Relaxed surfaces of Sr10P6O25 (P-6)

Miller indices refer to the conventional cell with roughly a = 9.8 Å, c = 7.3 Å. A slab's termination, or an adsorbate's site, needn't be the most stable one. Unless it was free, the lattice is the bulk crystal's, which may come from another functional.

A (0001) slab (50 O, 12 P and 20 Sr atoms), relaxed in r2SCAN with the first 36 atoms held:
82
Lattice="9.7786 0 0 -4.8893 8.4685 0 0 0 29.9732" pbc="T T F"
O 1.819 3.548 11.934
O -2.726 5.119 11.934
O 0.907 8.27 11.934
Sr 3.664 0.892 13.199
O 0.857 1.576 13.199
Sr 7.174 2.728 13.199
O 4.889 2.823 13.199
P 1.049 3.107 13.199
O -0.304 3.847 13.199
Sr 3.829 4.849 13.199
P -2.723 6.006 13.199
O 1.709 6.282 13.199
O -1.406 6.808 13.199
O -3.953 6.939 13.199
P 1.673 7.824 13.199
O 3.097 8.423 13.199
O 1.819 3.548 14.463
O -2.726 5.119 14.463
O 0.907 8.27 14.463
Sr 0 0 14.985
Sr 0 5.646 14.988
O 2.856 0.713 15.609
O 7.733 2.117 15.609
O 4.078 5.638 15.609
Sr 6.093 0.473 16.841
O 0.122 1.783 16.841
P -1.228 2.548 16.841
Sr 2.252 2.955 16.841
O -0.95 4.069 16.841
Sr 6.322 5.04 16.841
O 1.841 5.612 16.841
P 3.297 6.131 16.841
O -0.891 7.257 16.841
O -3.406 7.471 16.841
O 3.284 7.683 16.841
P -2.069 8.258 16.841
Sr 0 0 7.979
O 2.487 0.75 8.211
O 7.886 1.779 8.211
O 4.295 5.94 8.211
O -1.11 3.998 9.337
O 1.982 5.508 9.337
O -0.872 7.431 9.337
P -1.319 2.487 9.466
P 3.395 6.083 9.466
P -2.076 8.368 9.466
Sr 6.079 0.387 9.679
O 0.064 1.8 9.726
Sr 2.185 3.011 9.679
Sr 6.404 5.071 9.679
O -3.362 7.513 9.726
O 3.298 7.624 9.726
O 3.046 0.887 10.631
O 7.488 2.194 10.631
O 4.134 5.387 10.631
Sr 0 5.646 11.342
Sr 0 0 11.531
O 2.865 0.726 18.048
O 7.718 2.118 18.048
O 4.085 5.625 18.048
Sr 0 5.646 18.702
Sr 0 0 18.943
O 1.765 3.703 19.129
O -2.565 5.089 19.129
O 0.8 8.145 19.129
O 4.889 2.823 19.928
O 7.81 0.151 20.412
Sr 3.668 0.919 20.383
O 1.116 1.629 20.412
Sr 7.148 2.717 20.383
Sr 3.852 4.832 20.383
O 5.743 6.688 20.412
P 1.144 3.156 20.453
O -0.28 3.781 20.528
P -2.728 5.9 20.453
O 1.754 6.336 20.528
O -1.475 6.82 20.528
P 1.584 7.881 20.453
O 1.929 3.698 21.66
O -2.651 4.949 21.66
O 0.722 8.29 21.66
Sr 0 5.646 22.114

A (0001) slab (50 O, 12 P and 20 Sr atoms), relaxed in r2SCAN with the first 33 atoms held:
82
Lattice="9.7786 0 0 -4.8893 8.4685 0 0 0 29.3492" pbc="T T F"
Sr 3.664 0.892 12.574
O 0.857 1.576 12.574
Sr 7.174 2.728 12.574
O 4.889 2.823 12.574
P 1.049 3.107 12.574
O -0.304 3.847 12.574
Sr 3.829 4.849 12.574
P -2.723 6.006 12.574
O 1.709 6.282 12.574
O -1.406 6.808 12.574
O -3.953 6.939 12.574
P 1.673 7.824 12.574
O 3.097 8.423 12.574
O 1.819 3.548 13.839
O -2.726 5.119 13.839
O 0.907 8.27 13.839
Sr 0 0 14.361
Sr 0 5.646 14.364
O 2.856 0.713 14.985
O 7.733 2.117 14.985
O 4.078 5.638 14.985
Sr 6.093 0.473 16.217
O 0.122 1.783 16.217
P -1.228 2.548 16.217
Sr 2.252 2.955 16.217
O -0.95 4.069 16.217
Sr 6.322 5.04 16.217
O 1.841 5.612 16.217
P 3.297 6.131 16.217
O -0.891 7.257 16.217
O -3.406 7.471 16.217
O 3.284 7.683 16.217
P -2.069 8.258 16.217
O 3.443 0.98 8.056
O 7.209 2.492 8.056
O 4.016 4.997 8.056
O -0.061 1.922 8.634
O 3.255 7.455 8.634
O -3.194 7.56 8.634
Sr 6.132 0.371 8.86
Sr 2.144 2.973 8.86
Sr 6.392 5.125 8.86
P -1.378 2.608 9.029
P 3.32 5.971 9.029
P -1.942 8.358 9.029
O -1.115 4.103 9.245
O 1.893 5.452 9.245
O -0.778 7.382 9.245
O 2.558 0.677 10.324
O 7.913 1.877 10.324
O 4.197 5.914 10.324
Sr 0 0 10.448
Sr 0 5.646 10.712
O 1.876 3.531 11.357
O -2.769 5.078 11.357
O 0.894 8.328 11.357
O 2.825 0.684 17.487
O 7.774 2.105 17.487
O 4.069 5.68 17.487
Sr 0 0 17.991
Sr 0 5.646 18.001
O 1.79 3.515 18.654
O -2.741 5.161 18.654
O 0.951 8.261 18.654
O 4.889 2.823 19.492
Sr 3.724 0.905 19.729
Sr 7.133 2.773 19.729
Sr 3.811 4.791 19.729
P 1.083 3.125 19.965
O -0.315 3.795 19.956
P -2.724 5.968 19.965
O 1.761 6.298 19.956
O -1.446 6.844 19.956
P 1.641 7.844 19.965
O 7.947 0.037 20.052
O 0.948 1.567 20.052
O 5.773 6.864 20.052
O 1.844 3.669 21.181
O -2.634 5.037 21.181
O 0.79 8.231 21.181
Sr 0 0 21.587
Sr 0 5.646 21.58

A (10-11) slab (50 O, 12 P and 20 Sr atoms), relaxed in r2SCAN with the first 37 atoms held:
82
Lattice="9.7786 0 0 4.8893 11.1709 0 0 0 27.2928" pbc="T T F"
P 12.599 6.967 11.428
O 4.586 1.248 11.543
O 2.164 3.037 11.672
Sr 4.889 3.778 11.726
O 8.173 6.531 11.803
O 12.635 8.471 11.759
O 11.262 6.371 11.941
P 5.939 0.687 12.025
O 3.998 6.208 12.081
O 9.779 0.471 12.211
O 8.968 4.178 12.202
Sr 2.285 0.399 12.273
O 6.708 1.846 12.696
Sr 9.779 8.337 12.697
P 8.186 5.355 12.815
O 10.635 10.697 13.024
O 6.73 4.961 13.153
O 5.796 8.527 13.223
Sr 11.212 4.528 13.526
Sr 13.443 10.178 13.47
O 8.968 5.784 14.07
O 7.986 9.467 14.082
O 3.939 3.791 14.16
O 2.844 1.509 14.499
Sr 4.889 6.195 14.536
P 6.563 9.013 14.472
Sr 7.142 2.947 14.886
O 10.715 8.343 15.049
O 13.262 8.243 15.135
O 5.796 10.176 15.14
P 3.662 2.638 15.152
O 11.942 6.138 15.277
O 7.746 0.444 15.414
Sr 9.779 10.667 15.406
O 6.598 7.845 15.478
O 5.011 2.058 15.65
P 11.945 7.635 15.658
O 5.634 3.853 7.684
Sr 3.877 5.339 8.263
O 7.955 4.538 8.577
O 9.415 10.103 8.782
P 6.531 4.174 8.905
O 7.716 8.104 8.942
Sr 4.608 1.359 9.095
O 3.385 3.525 9.571
O 10.623 3.536 9.571
P 8.723 9.005 9.636
Sr 11.84 9.376 9.605
O 5.805 5.361 9.673
O 2.181 1.378 9.771
O 6.467 2.947 9.857
Sr 9.551 5.689 9.931
O 12.685 6.902 9.856
P 2.083 2.858 10.146
O 9.953 8.122 10.095
O 6.729 0.217 10.765
O 8.084 9.543 10.934
Sr 8.709 2.051 10.971
Sr 6.191 7.613 10.993
O 2.763 3.154 16.308
O 6.509 4.841 16.337
Sr 1.27 0.862 16.638
Sr 8.468 6.646 16.712
O 4.482 6.153 16.941
P 7.727 0.484 16.965
O 12.064 7.826 17.182
O 7.642 1.995 17.311
Sr 4.954 8.62 17.296
O 8.78 9.108 17.33
O 3.515 0.407 17.39
O 11.335 10.962 17.484
O 13.872 11.001 17.532
P 5.696 5.397 17.56
Sr 2.352 5.244 17.685
Sr 5.296 1.894 18.218
P 8.171 10.25 18.206
O 10.14 6.236 18.308
O 6.531 6.451 18.274
O 6.654 10.115 18.293
O 5.11 4.28 18.435
Sr 10.529 8.448 18.897
O 8.945 10.325 19.511

A (10-10) slab (50 O, 12 P and 20 Sr atoms), relaxed in r2SCAN with the first 39 atoms held:
82
Lattice="7.2852 0 0 0 9.7786 0 0 0 32.1458" pbc="T T F"
Sr 3.643 8.575 12.076
Sr 1.787 4.889 12.549
Sr 5.499 4.889 12.549
O 0 6.682 12.595
O 1.265 8.872 12.748
O 6.021 8.872 12.748
P 3.643 2.069 12.76
P 0 8.105 13.194
O 3.643 6.494 13.335
O 3.643 3.406 13.546
O 3.643 0.891 13.761
O 0 3.953 14.079
O 0 1.406 14.21
O 0 8.069 14.736
P 3.643 6.482 14.886
P 0 2.723 15.012
Sr 1.789 0 15.372
Sr 5.496 0 15.372
O 2.411 5.7 15.379
O 4.874 5.7 15.379
O 3.643 7.938 15.406
O 1.265 2.726 15.899
O 6.021 2.726 15.899
Sr 3.643 3.456 15.977
Sr 0 5.949 16.169
O 3.643 0.95 16.949
O 0 0.304 17.17
O 1.265 7.96 17.469
O 6.021 7.96 17.469
P 0 8.729 17.91
Sr 3.643 7.526 18.063
O 0 4.889 18.195
Sr 0 2.604 18.29
P 3.643 1.228 18.47
O 2.411 2.046 18.9
O 4.874 2.046 18.9
O 3.643 9.657 19.235
O 0 8.922 19.442
Sr 0 6.114 20.126
Sr 0 1.139 7.922
O 0 5.168 8.68
O 3.643 5.527 8.654
O 1.232 2.927 8.915
O 6.053 2.927 8.915
P 0 3.818 9.34
Sr 3.643 3.059 9.55
O 0 9.599 9.598
P 3.643 6.096 10.045
Sr 0 7.266 9.976
O 2.406 6.93 10.467
O 4.879 6.93 10.467
O 0 3.944 10.893
O 3.643 4.837 11.007
Sr 0 1.192 11.647
O 2.407 2.038 11.834
O 4.879 2.038 11.834
O 2.412 6.849 20.292
O 4.874 6.849 20.292
Sr 3.643 3.684 20.412
Sr 1.763 0.023 21.127
Sr 5.523 0.023 21.127
O 0 1.784 21.052
O 1.267 3.955 21.214
O 6.018 3.955 21.214
P 3.643 6.927 21.2
O 3.643 1.683 21.701
P 0 3.181 21.673
O 3.643 8.255 21.988
O 3.643 5.75 22.22
O 0 8.622 22.572
O 0 6.124 22.69
O 0 3.205 23.217
P 3.643 1.636 23.265
Sr 1.813 4.789 23.548
Sr 5.472 4.789 23.548
P 0 7.44 23.543
O 2.404 0.837 23.689
O 4.881 0.837 23.689
O 3.643 3.108 23.773
O 1.311 7.338 24.383
O 5.974 7.338 24.383
Sr 3.643 8.592 24.357

A (10-12) slab (100 O, 24 P and 40 Sr atoms), relaxed in r2SCAN with the first 82 atoms held:
164
Lattice="9.7786 0 0 0 18.4374 0 0 0 30.5127" pbc="T T F"
O 4.078 9.984 11.918
O 0.907 12.854 11.931
Sr 2.285 16.042 11.937
P 8.551 6.658 12.008
O 2.164 0.302 12.153
O 0.122 5.956 12.31
Sr 4.889 0.993 12.428
O 5.746 14.984 12.392
Sr 0 10.236 12.486
Sr 8.554 14.356 12.662
Sr 6.093 4.752 12.828
O 6.708 17.296 12.774
O 8.968 1.231 13.001
O 3.097 13.494 13.033
P 2.82 4.124 13.098
O 7.053 9.96 13.176
O 8.173 3.596 13.325
O 7.733 6.75 13.309
P 1.673 12.944 13.269
O 1.483 3.402 13.408
O 3.998 3.205 13.493
O 5.825 12.131 13.619
O 8.373 12.011 13.671
O 1.819 8.517 13.797
P 8.186 2.171 13.938
O 2.856 5.46 13.864
O 1.709 11.528 13.878
P 7.056 11.275 13.987
O 6.73 1.694 14.143
O 0.907 13.854 14.255
Sr 1.433 1.169 14.369
Sr 3.829 10.212 14.445
O 2.844 16.434 14.392
Sr 0 5.051 14.719
Sr 4.889 14.243 14.656
O 3.939 0.276 14.753
O 9.475 9.292 14.84
O 7.746 15.144 14.947
P 1.049 8.612 15.133
O 4.889 8.35 15.245
Sr 7.142 17.691 15.193
O 8.968 2.205 15.264
O 5.796 5.075 15.277
Sr 7.174 8.263 15.283
P 3.662 17.316 15.354
O 7.053 10.96 15.5
O 0.857 7.205 15.738
O 5.011 16.614 15.656
Sr 4.889 2.457 15.832
Sr 0 11.651 15.774
Sr 3.664 6.576 16.008
O 1.819 9.517 16.12
Sr 1.204 15.41 16.174
O 4.078 11.889 16.347
O 7.986 5.715 16.379
P 7.71 14.782 16.444
O 2.164 2.181 16.522
P 6.563 5.165 16.615
O 3.284 14.254 16.671
O 2.844 17.408 16.656
O 8.888 13.863 16.839
O 6.372 14.06 16.755
O 3.484 4.232 17.017
O 0.936 4.352 16.965
O 6.708 0.738 17.143
O 6.598 3.749 17.225
O 7.746 16.118 17.211
P 2.166 3.495 17.334
P 3.297 12.829 17.284
O 1.841 12.352 17.489
O 5.796 6.074 17.601
O 7.733 8.655 17.739
Sr 6.322 11.827 17.715
Sr 8.719 2.432 17.791
Sr 0 6.463 18.002
O 8.829 10.934 18.099
Sr 4.889 15.709 18.065
O 4.586 1.512 18.187
O 2.856 7.365 18.293
P 5.939 0.832 18.479
Sr 2.252 9.911 18.539
O 0 0.571 18.591
O 3.166 13.32 7.709
O 4.52 15.55 8.062
Sr 4.988 11.292 8.228
O 7.49 12.259 8.162
O 5.677 2.347 8.565
P 3.873 14.288 8.67
Sr 7.009 14.736 8.716
O 5.108 13.475 9.216
Sr 4.565 17.808 9.199
Sr 3.848 3.489 9.579
O 4.367 9.122 9.584
P 7.796 11.906 9.646
Sr 1.281 12.703 9.588
O 7.974 2.587 9.734
P 6.523 2.189 9.847
O 2.115 17.769 9.833
O 9.099 11.15 9.859
O 2.953 14.576 9.868
O 3.221 11.293 9.961
O 6.568 11.077 10.147
O 6.41 0.712 10.323
O 3.447 1.348 10.298
O 0.923 1.549 10.326
O 7.844 13.257 10.413
O 6.692 16.313 10.44
P 3.381 9.848 10.547
P 2.096 0.628 10.65
O 2.036 9.158 10.689
O 5.781 3.06 10.95
O 7.734 5.77 11.046
Sr 8.697 18.072 11.138
Sr 6.393 8.895 11.226
Sr 9.544 3.516 11.288
O 8.804 8.065 11.439
Sr 4.858 12.692 11.51
O 4.572 17.051 11.505
O 2.898 4.513 11.571
O 9.739 16.133 11.752
P 5.935 16.389 11.803
Sr 2.194 7.087 12.04
Sr 2.311 0.445 18.579
P 8.662 9.483 18.641
O 4.053 12.936 18.598
O 0.623 15.588 18.618
O 0.248 8.77 18.704
O 2.124 3.134 18.843
O 5.786 17.849 19.024
Sr 9.732 13.101 19.172
Sr 5.163 3.978 19.251
O 6.732 1.751 19.416
Sr 5.917 7.962 19.39
Sr 8.422 17.288 19.396
O 8.887 4.398 19.522
O 2.808 16.545 19.461
O 5.441 10.358 19.607
O 7.24 13.098 19.687
P 2.823 6.962 19.787
P 1.524 15.849 19.867
O 1.513 6.139 20.026
O 8.137 6.74 19.992
O 8.177 9.467 20.095
O 4.05 6.133 20.155
O 5.544 14.918 20.205
O 1.568 11.397 20.426
O 1.78 14.438 20.496
P 8.146 5.305 20.59
O 2.657 8.254 20.597
Sr 1.041 3.996 20.828
P 6.713 14.121 20.758
O 6.745 4.819 20.853
O 0.69 16.61 20.92
Sr 3.69 12.935 20.962
O 7.917 15.012 21.144
Sr 6.98 11.112 21.248
Sr 0.212 8.033 21.27
O 9.314 12.322 21.557
O 9.087 5.343 21.823
P 0.865 11.521 21.822
O 6.151 13.273 21.934
O 0.528 10.168 22.418
Sr 0.171 14.547 22.365
O 1.745 12.466 22.677
